Relaxed point defects in La3PtSn (Pnma)

Each is one defect in a periodic cell, named by the atoms that it adds and removes. Nearby atoms may have rearranged, and its site needn't be the most stable one. Unless it was free, the lattice is the bulk crystal's, which may come from another functional.

One Sn vacancy (La36Pt12Sn11), relaxed in r2SCAN:
59
Lattice="-8.4617 4.8273 0 8.4617 9.6545 0 16.9234 24.1363 -15.3623" pbc="T T T"
La 11.527 27.69 -15.244
La 20.021 27.819 -15.25
La 19.994 32.586 -15.218
Pt 15.377 32.564 -14.46
Pt 15.485 22.954 -14.412
Pt 15.438 27.751 -14.421
La 8.715 25.314 -13.76
La 17.173 30.179 -13.77
La 17.219 25.365 -13.726
Sn 11.926 25.354 -12.642
Sn 20.388 30.162 -12.648
La 14.246 22.932 -12.007
La 14.255 27.719 -11.994
La 14.246 32.62 -11.999
La 10.006 22.926 -11.047
La 9.944 27.665 -11.021
La 18.404 27.861 -11.012
Sn 7.646 20.538 -10.421
Sn 7.675 25.322 -10.403
Sn 16.195 25.351 -10.413
La 12.922 20.523 -9.298
La 12.954 25.339 -9.305
La 4.496 20.518 -9.225
Pt 2.748 18.092 -8.625
Pt 11.187 18.111 -8.611
Pt 11.185 22.932 -8.598
La 7.307 13.277 -7.853
La 7.298 18.1 -7.836
La 7.289 22.933 -7.835
La 9.637 15.68 -7.517
La 9.591 20.522 -7.508
La 9.62 25.343 -7.515
Pt 5.733 15.682 -6.781
Pt 5.708 20.517 -6.758
Pt 14.184 20.52 -6.785
La 3.976 13.273 -6.076
La 3.972 18.088 -6.086
La 12.422 18.115 -6.08
Sn 0.758 13.283 -4.958
Sn 9.223 13.266 -4.962
Sn 9.215 18.099 -4.965
La -1.555 10.866 -4.31
La 6.901 10.864 -4.333
La 6.916 15.676 -4.323
La 2.689 6.031 -3.377
La 2.674 10.866 -3.373
La 2.666 15.685 -3.346
Sn -3.469 8.443 -2.733
Sn 4.995 8.456 -2.718
Sn 4.997 13.268 -2.727
La -0.246 8.441 -1.622
La 8.227 13.246 -1.586
La -0.248 13.308 -1.581
Pt 1.502 6.026 -0.929
Pt 1.479 10.862 -0.927
Pt -6.881 6.038 -0.84
La -3.018 6.013 -0.278
La -3.049 10.883 -0.164
La 5.423 10.855 -0.138
